Relaxed structures: Pnma Ni3B(011) on P63/mmc V2AlC(0001)

2 cells of Ni3B(011) on 11 of V2AlC(0001), with [01-1] along [5-4-10]; the film is strained by +2.3% and −4.2% in the plane and +1.2% along its normal. The learned potential PET-MAD placed the film on the substrate, for up to three pairs of terminations. DFT then relaxed up to 6 Å on each side of the interface, with the rest of the substrate held and the rest of the film rigid, and the same atoms of each slab alone.

The strained slab of Pnma Ni3B(011) alone (32 B and 96 Ni atoms), relaxed in r2SCAN+rVV10:
128
Lattice="-1.4399 7.4818 0 -10.0791 -2.4939 0 0 0 28.8" pbc="T T F"
Ni -8.098 4.059 6.865
Ni -3.059 5.306 6.864
Ni -10.168 3.04 7.765
Ni -5.128 4.286 7.765
Ni -9.727 5.421 7.927
Ni -4.687 6.668 7.928
Ni -8.073 1.899 7.96
Ni -3.033 3.147 7.96
B -6.877 3.502 8.201
B -1.837 4.75 8.201
Ni -7.08 5.722 8.39
Ni -2.041 6.969 8.389
B -9.896 -1.166 8.468
B -4.856 0.081 8.47
Ni -10.655 0.742 8.597
Ni -5.615 1.989 8.598
Ni -8.514 -0.013 9.261
Ni -3.473 1.234 9.261
Ni -8.533 3.899 9.304
Ni -3.493 5.146 9.305
B -9.328 1.972 9.517
B -4.288 3.219 9.517
B -7.265 -1.529 9.591
B -2.224 -0.282 9.591
Ni -6.111 0.068 9.927
Ni -1.07 1.316 9.927
Ni -11.097 2.809 9.98
Ni -6.058 4.056 9.98
Ni -7.457 1.992 10.338
Ni -2.417 3.24 10.338
Ni -10.449 5.191 10.305
Ni -5.409 6.439 10.304
Ni -9.921 0.798 11.148
Ni -4.881 2.044 11.148
Ni -7.843 5.237 11.232
Ni -2.803 6.484 11.232
Ni -9.268 3.193 11.521
Ni -4.229 4.44 11.521
Ni -7.835 -0.36 11.552
Ni -2.795 0.887 11.552
B -6.579 1.204 11.904
B -1.539 2.451 11.904
B -11.009 4.022 11.908
B -5.97 5.269 11.907
Ni -5.259 -0.213 12.222
Ni -0.219 1.034 12.222
Ni -6.66 3.361 12.236
Ni -1.62 4.608 12.236
Ni -8.246 1.584 12.918
Ni -3.207 2.831 12.918
Ni -9.647 5.163 12.909
Ni -4.607 6.41 12.909
B -8.939 -0.323 13.242
B -3.9 0.924 13.242
B -8.322 3.741 13.263
B -3.282 4.988 13.263
Ni -5.639 1.75 13.621
Ni -0.6 2.997 13.621
Ni -7.072 5.308 13.611
Ni -2.032 6.555 13.611
Ni -7.079 -0.291 13.956
Ni -2.039 0.956 13.956
Ni -10.011 2.902 13.973
Ni -4.972 4.149 13.973
Ni -9.509 -1.483 14.827
Ni -4.47 -0.236 14.827
Ni -7.403 2.957 14.842
Ni -2.364 4.204 14.842
Ni -8.843 0.916 15.178
Ni -3.803 2.163 15.178
Ni -8.851 4.84 15.19
Ni -3.811 6.087 15.19
B -6.159 -1.074 15.534
B -1.12 0.173 15.534
B -10.582 1.742 15.56
B -5.543 2.989 15.56
Ni -6.236 1.082 15.881
Ni -1.196 2.329 15.881
Ni -6.273 4.986 15.891
Ni -1.234 6.233 15.891
Ni -7.823 -0.698 16.565
Ni -2.783 0.549 16.565
Ni -9.213 2.884 16.56
Ni -4.174 4.131 16.56
B -7.906 1.454 16.901
B -2.866 2.701 16.901
B -9.95 4.871 16.91
B -4.91 6.117 16.91
Ni -6.645 3.03 17.234
Ni -1.606 4.277 17.234
Ni -5.214 -0.531 17.287
Ni -0.175 0.716 17.287
Ni -9.6 0.621 17.646
Ni -4.56 1.868 17.646
Ni -8.076 4.907 17.568
Ni -3.036 6.154 17.568
Ni -7.004 0.676 18.454
Ni -1.964 1.923 18.454
Ni -10.517 3.692 18.49
Ni -5.477 4.939 18.49
Ni -8.407 -1.392 18.806
Ni -3.368 -0.145 18.806
Ni -8.373 2.595 18.845
Ni -3.333 3.842 18.845
B -7.222 4.181 19.207
B -2.182 5.428 19.207
B -10.178 -0.562 19.265
B -5.138 0.685 19.265
Ni -5.95 -1.253 19.489
Ni -0.911 -0.006 19.489
Ni -5.969 2.665 19.534
Ni -0.93 3.912 19.534
Ni -8.848 0.674 20.187
Ni -3.808 1.921 20.187
B -9.617 2.567 20.307
B -4.578 3.814 20.307
Ni -8.845 4.409 20.403
Ni -3.806 5.656 20.403
B -7.593 -0.851 20.587
B -2.553 0.396 20.587
Ni -6.389 0.745 20.83
Ni -1.35 1.992 20.83
Ni -11.218 3.462 20.868
Ni -6.178 4.709 20.868
Ni -9.337 -1.628 21.023
Ni -4.297 -0.381 21.023
Ni -6.377 -1.403 21.928
Ni -1.338 -0.156 21.928
